Relaxed crystal structures

Ba3LaO4 (C2/m), relaxed in r2SCAN:
{"group": "C2/m", "cell": {"a": 12.769, "b": 3.802, "c": 6.685, "beta": 100.61}, "sites": [["Ba", "2a", 0, 0, 0], ["Ba", "4i", 0.2509, 0, 0.7499], ["La", "2d", 0, 0.5, 0.5], ["O", "4i", 0.1083, 0, 0.395], ["O", "4i", 0.3815, 0, 0.1571]]}

La3Pd2O6 (I4/mmm), relaxed in r2SCAN:
{"group": "I4/mmm", "cell": {"a": 4.117, "c": 19.115}, "sites": [["La", "2b", 0, 0, 0.5], ["La", "4e", 0, 0, 0.3139], ["Pd", "4e", 0, 0, 0.0845], ["O", "8g", 0, 0.5, 0.0831], ["O", "4d", 0, 0.5, 0.25]]}

LaNiPO (P4/nmm), relaxed in r2SCAN:
{"group": "P4/nmm", "origin": 2, "cell": {"a": 4.014, "c": 8.227}, "sites": [["La", "2c", 0.25, 0.25, 0.1518], ["Ni", "2b", 0.75, 0.25, 0.5], ["P", "2c", 0.25, 0.25, 0.6217], ["O", "2a", 0.75, 0.25, 0]]}

La3Cu2O4Se2 (I4/mmm), relaxed in r2SCAN:
{"group": "I4/mmm", "cell": {"a": 4.094, "c": 24.073}, "sites": [["La", "2a", 0, 0, 0], ["La", "4e", 0, 0, 0.3949], ["Cu", "4d", 0, 0.5, 0.25], ["Se", "4e", 0, 0, 0.1928], ["O", "8g", 0, 0.5, 0.0617]]}

La2YCu2O4Se2 (I4/mmm), relaxed in r2SCAN:
{"group": "I4/mmm", "cell": {"a": 3.995, "c": 24.206}, "sites": [["Y", "2a", 0, 0, 0], ["La", "4e", 0, 0, 0.3987], ["Cu", "4d", 0, 0.5, 0.25], ["Se", "4e", 0, 0, 0.1903], ["O", "8g", 0, 0.5, 0.0563]]}

La3Rh2As2O4 (I4/mmm), relaxed in r2SCAN:
{"group": "I4/mmm", "cell": {"a": 4.087, "c": 23.892}, "sites": [["La", "2a", 0, 0, 0], ["La", "4e", 0, 0, 0.394], ["Rh", "4d", 0, 0.5, 0.25], ["As", "4e", 0, 0, 0.1941], ["O", "8g", 0, 0.5, 0.0623]]}

La3Ru2P2O4 (I4/mmm), relaxed in r2SCAN:
{"group": "I4/mmm", "cell": {"a": 4.079, "c": 23.394}, "sites": [["La", "2a", 0, 0, 0], ["La", "4e", 0, 0, 0.3916], ["Ru", "4d", 0, 0.5, 0.25], ["P", "4e", 0, 0, 0.2037], ["O", "8g", 0, 0.5, 0.0636]]}

La5Ru4P4O6 (I4/mmm), relaxed in r2SCAN:
{"group": "I4/mmm", "cell": {"a": 4.069, "c": 40.315}, "sites": [["La", "2a", 0, 0, 0], ["La", "4e", 0, 0, 0.4369], ["La", "4e", 0, 0, 0.2197], ["Ru", "8g", 0, 0.5, 0.1455], ["P", "4e", 0, 0, 0.1184], ["P", "4e", 0, 0, 0.3268], ["O", "8g", 0, 0.5, 0.037], ["O", "4d", 0, 0.5, 0.25]]}

La5Ru4As4O6 (I4/mmm), relaxed in r2SCAN:
{"group": "I4/mmm", "cell": {"a": 4.122, "c": 40.819}, "sites": [["La", "2a", 0, 0, 0], ["La", "4e", 0, 0, 0.4386], ["La", "4e", 0, 0, 0.2206], ["Ru", "8g", 0, 0.5, 0.145], ["As", "4e", 0, 0, 0.1142], ["As", "4e", 0, 0, 0.3238], ["O", "8g", 0, 0.5, 0.0362], ["O", "4d", 0, 0.5, 0.25]]}

La5Ru4As2P2O6 (I4/mmm), relaxed in r2SCAN:
{"group": "I4/mmm", "cell": {"a": 4.093, "c": 40.603}, "sites": [["La", "2a", 0, 0, 0], ["La", "4e", 0, 0, 0.4378], ["La", "4e", 0, 0, 0.2202], ["Ru", "8g", 0, 0.5, 0.1471], ["As", "4e", 0, 0, 0.1152], ["P", "4e", 0, 0, 0.3264], ["O", "8g", 0, 0.5, 0.0366], ["O", "4d", 0, 0.5, 0.25]]}

La4NdRu4As2P2O6 (I4/mmm), relaxed in r2SCAN:
{"group": "I4/mmm", "cell": {"a": 4.082, "c": 40.545}, "sites": [["Nd", "2a", 0, 0, 0], ["La", "4e", 0, 0, 0.4388], ["La", "4e", 0, 0, 0.22], ["Ru", "8g", 0, 0.5, 0.1467], ["As", "4e", 0, 0, 0.1145], ["P", "4e", 0, 0, 0.3266], ["O", "8g", 0, 0.5, 0.0355], ["O", "4d", 0, 0.5, 0.25]]}

La4NdRu4As2P2O6 (I4/mmm), relaxed in PBEsol:
{"group": "I4/mmm", "cell": {"a": 4.055, "c": 39.672}, "sites": [["Nd", "2a", 0, 0, 0], ["La", "4e", 0, 0, 0.4379], ["La", "4e", 0, 0, 0.2197], ["Ru", "8g", 0, 0.5, 0.1464], ["As", "4e", 0, 0, 0.1132], ["P", "4e", 0, 0, 0.3262], ["O", "8g", 0, 0.5, 0.0359], ["O", "4d", 0, 0.5, 0.25]]}

La4NdRu4As2P2O6 (I4mm), relaxed in r2SCAN:
{"group": "I4mm", "cell": {"a": 4.088, "c": 40.317}, "sites": [["La", "2a", 0, 0, 0], ["Nd", "2a", 0, 0, 0.5614], ["La", "2a", 0, 0, 0.4371], ["La", "2a", 0, 0, 0.2174], ["La", "2a", 0, 0, 0.7775], ["Ru", "4b", 0, 0.5, 0.1437], ["Ru", "4b", 0, 0.5, 0.8512], ["As", "2a", 0, 0, 0.1115], ["As", "2a", 0, 0, 0.8834], ["P", "2a", 0, 0, 0.6706], ["P", "2a", 0, 0, 0.3244], ["O", "4b", 0, 0.5, 0.0365], ["O", "4b", 0, 0.5, 0.9629], ["O", "4b", 0, 0.5, 0.2475]]}
